Relaxed surfaces of WRe2C2 (P63/mmc)

Miller indices refer to the conventional cell with roughly a = 2.9 Å, c = 15.5 Å. A slab's termination, or an adsorbate's site, needn't be the most stable one. Unless it was free, the lattice is the bulk crystal's, which may come from another functional.

A (10-10) slab with C4Re4 beyond the crystal's formula (C40Re40W18), relaxed in r2SCAN:
98
Lattice="2.8678 0 0 0 31.1074 0 0 0 25.5022" pbc="T T F"
W 1.434 3.895 7.423
Re 1.434 1.085 7.512
Re 1.434 6.711 7.524
Re 1.434 16.625 7.527
Re 1.434 22.244 7.517
C 1.434 25.722 7.536
C 1.434 28.715 7.539
C 1.434 10.173 7.566
C 1.434 13.156 7.564
W 0 11.649 8.148
W 0 27.234 8.115
C 0 2.473 8.175
C 0 5.314 8.176
Re 0 8.872 8.243
C 0 17.89 8.218
C 0 20.981 8.211
Re 0 24.446 8.227
Re 0 30.016 8.216
Re 0 14.432 8.252
W 0 19.439 9.727
Re 0 1.087 9.846
W 0 3.892 9.854
Re 0 6.696 9.858
C 0 10.245 9.896
C 0 13.086 9.898
Re 0 16.616 9.874
Re 0 22.263 9.862
C 0 25.794 9.864
C 0 28.643 9.86
C 1.434 18.033 10.645
C 1.434 20.846 10.638
C 1.434 2.453 10.694
C 1.434 5.328 10.7
Re 1.434 8.849 10.702
W 1.434 11.658 10.702
Re 1.434 14.47 10.701
Re 1.434 24.41 10.672
W 1.434 27.226 10.658
Re 1.434 30.04 10.672
Re 1.434 1.064 12.346
Re 1.434 16.619 12.342
W 1.434 19.443 12.287
Re 1.434 22.264 12.332
C 1.434 25.782 12.329
C 1.434 28.663 12.328
W 1.434 3.887 12.354
Re 1.434 6.713 12.356
C 1.434 10.225 12.369
C 1.434 13.1 12.368
C 0 18.008 13.134
C 0 20.882 13.133
Re 0 24.394 13.147
W 0 27.22 13.148
C 0 2.445 13.174
C 0 5.326 13.173
Re 0 8.843 13.17
W 0 11.664 13.215
Re 0 14.488 13.16
Re 0 30.044 13.156
Re 0 1.068 14.831
W 0 3.881 14.844
Re 0 6.698 14.83
Re 0 16.637 14.801
W 0 19.449 14.8
Re 0 22.258 14.8
C 0 25.779 14.802
C 0 28.654 14.808
C 0 10.262 14.864
C 0 13.074 14.857
C 1.434 2.464 15.642
C 1.434 5.313 15.638
Re 1.434 8.845 15.64
Re 1.434 14.491 15.629
C 1.434 18.021 15.604
C 1.434 20.862 15.607
Re 1.434 24.412 15.644
W 1.434 27.215 15.648
Re 1.434 30.02 15.656
W 1.434 11.669 15.775
Re 1.434 16.676 17.25
Re 1.434 1.091 17.287
Re 1.434 6.662 17.275
C 1.434 10.127 17.291
C 1.434 13.217 17.284
Re 1.434 22.236 17.26
C 1.434 25.793 17.326
C 1.434 28.634 17.327
W 1.434 3.873 17.388
W 1.434 19.458 17.354
C 0 17.952 17.939
C 0 20.935 17.936
C 0 2.393 17.963
C 0 5.385 17.966
Re 0 8.864 17.985
Re 0 14.483 17.975
Re 0 24.397 17.978
Re 0 30.023 17.99
W 0 27.213 18.079

A (10-10) slab with C2W beyond the crystal's formula (C40Re38W20), relaxed in r2SCAN:
98
Lattice="2.8678 0 0 0 31.1074 0 0 0 25.5022" pbc="T T F"
W 1.434 3.888 7.411
Re 1.434 1.075 7.514
Re 1.434 6.709 7.507
C 1.434 10.203 7.532
W 1.434 19.363 7.504
Re 1.434 22.221 7.522
C 1.434 28.7 7.546
C 1.434 13.219 7.564
C 1.434 25.706 7.556
W 0 11.641 8.114
W 0 27.204 8.123
C 0 2.463 8.168
C 0 5.31 8.156
Re 0 8.87 8.207
C 0 18.031 8.221
C 0 20.851 8.192
Re 0 24.412 8.227
Re 0 29.993 8.216
Re 0 14.409 8.289
Re 0 1.081 9.844
W 0 3.89 9.842
Re 0 6.699 9.834
Re 0 16.635 9.808
C 0 10.26 9.852
C 0 13.136 9.864
W 0 19.435 9.873
Re 0 22.236 9.864
C 0 25.781 9.874
C 0 28.634 9.867
C 1.434 2.449 10.689
C 1.434 5.327 10.681
Re 1.434 8.856 10.66
W 1.434 11.676 10.653
Re 1.434 14.51 10.706
C 1.434 17.989 10.681
C 1.434 20.886 10.713
Re 1.434 24.395 10.688
W 1.434 27.212 10.665
Re 1.434 30.031 10.676
Re 1.434 1.064 12.344
W 1.434 3.89 12.343
Re 1.434 6.715 12.334
C 1.434 10.23 12.316
C 1.434 13.102 12.337
Re 1.434 16.627 12.329
C 1.434 25.774 12.342
C 1.434 28.656 12.335
W 1.434 19.438 12.366
Re 1.434 22.263 12.362
Re 0 8.844 13.14
W 0 11.67 13.136
C 0 2.451 13.168
C 0 5.333 13.161
Re 0 14.481 13.173
C 0 18.006 13.165
C 0 20.877 13.186
Re 0 24.392 13.169
W 0 27.217 13.16
Re 0 30.043 13.158
Re 0 1.076 14.826
W 0 3.895 14.837
Re 0 6.712 14.815
C 0 10.222 14.789
C 0 13.118 14.821
Re 0 16.597 14.796
W 0 19.432 14.849
Re 0 22.251 14.842
C 0 25.781 14.822
C 0 28.658 14.814
C 1.434 2.473 15.635
C 1.434 5.326 15.628
Re 1.434 8.872 15.638
W 1.434 11.672 15.629
C 1.434 17.971 15.638
Re 1.434 14.472 15.694
C 1.434 20.848 15.65
Re 1.434 24.408 15.668
W 1.434 27.217 15.66
Re 1.434 30.027 15.658
Re 1.434 16.699 17.214
Re 1.434 1.114 17.286
Re 1.434 6.696 17.275
C 1.434 10.256 17.31
C 1.434 13.077 17.282
Re 1.434 22.237 17.295
C 1.434 25.797 17.346
C 1.434 28.645 17.334
W 1.434 3.903 17.379
W 1.434 19.466 17.388
C 0 5.401 17.947
C 0 17.888 17.939
C 0 2.408 17.956
Re 0 8.887 17.98
W 0 11.745 17.998
C 0 20.905 17.97
Re 0 24.398 17.995
Re 0 30.033 17.989
W 0 27.22 18.091

A (10-10) slab with Re6W3 beyond the crystal's formula (C14Re20W10), relaxed in r2SCAN:
44
Lattice="2.8678 0 0 0 15.5537 0 0 0 25.5022" pbc="T T F"
C 2.803 3.496 7.534
C 2.803 6.622 7.572
W 1.369 5.048 7.787
Re 1.369 2.038 7.93
Re 1.369 8 8.128
W 1.369 12.677 8.11
Re 2.803 15.149 8.144
Re 2.803 10.266 8.627
C 2.803 13.11 9.65
Re 2.803 6.607 9.946
W 2.803 3.85 9.959
Re 2.803 1.155 10.066
W 1.369 11.683 10.531
Re 1.369 8.798 10.594
Re 1.369 14.522 10.554
C 1.369 5.258 10.828
C 1.369 2.502 10.874
C 1.369 10.203 12.176
C 1.369 13.13 12.184
Re 1.369 6.687 12.409
Re 1.369 1.086 12.464
W 1.369 3.893 12.499
W 2.803 11.66 13.003
Re 2.803 14.468 13.038
Re 2.803 8.867 13.094
C 2.803 2.424 13.318
C 2.803 5.351 13.326
C 2.803 13.051 14.629
C 2.803 10.296 14.674
Re 2.803 1.032 14.949
Re 2.803 6.756 14.908
W 2.803 3.87 14.972
Re 1.369 14.399 15.437
W 1.369 11.704 15.543
Re 1.369 8.946 15.556
C 1.369 2.444 15.852
Re 1.369 5.287 16.875
Re 1.369 0.405 17.358
W 2.803 2.877 17.392
Re 2.803 7.553 17.375
Re 2.803 13.515 17.572
W 2.803 10.505 17.716
C 1.369 8.932 17.93
C 1.369 12.058 17.968
